Crystal record: Rb4SnS4 (P-43m)

This crystal was built from Cs4SnS4 (P-43m; itself a randomly generated crystal) by replacing Cs by Rb.

The geometry is from PBE (VASP, 450 eV cutoff) under symmetry constraints. Single-point runs followed with the hybrid PBEsol0 (VASP) and rSCAN (GPAW). Values from the machine-learned potential PET-MAD-S 1.6 follow a separate relaxation.

Computing times, on virtual CPUs of a shared server
Method | k-points | One run
PBE (VASP) | 4×4×4 | not given
rSCAN (GPAW) | 4×4×4 | 3.7 min on 2 CPUs
PBEsol0 (VASP) | 2×2×2 | not given
PET-MAD-S 1.6 | n/a | under 1 s on 1 CPU
One run is the wall time to compute the 9-atom cell from scratch, at fixed geometry with those k-points, plus any analysis of its bands, orbitals and charges, which differs between methods.

The formation energy's elemental references include the S8 molecule.

Cubic, P-43m (No. 215), with a = 6.830 Å
S 4e (0.294, 0.294, 0.706)
Sn 1b (1/2, 1/2, 1/2)
Rb 4e (0.214, 0.214, 0.214)

At 0 K, PBE finds no imaginary vibration at the zone centre.

Property | Method and value
Band gap (eV) | PBE gives 1.93, PBEsol0 gives 3.65, rSCAN gives 2.32
Formation energy (eV/atom) | PBE gives −0.947, PET-MAD-S 1.6 gives −1.175
Volume per atom (Å³) | PBE gives 35.40, PET-MAD-S 1.6 gives 34.06
Bulk modulus (GPa) | PBE gives 13, PET-MAD-S 1.6 gives 17
Harmonic-mean electron mass (m_e) | PBE gives 0.423
Shear modulus (GPa) | PBE gives 6, PET-MAD-S 1.6 gives 11
Highest TO phonon at Γ (cm⁻¹) | PBE gives 310, PET-MAD-S 1.6 gives 325

In PBE the gap is direct; the valence edge is mainly S p; the conduction edge is mainly S p, Sn s and S s. RevPBE in the program GPAW disagrees on the volume per atom, giving 38.14 Å³.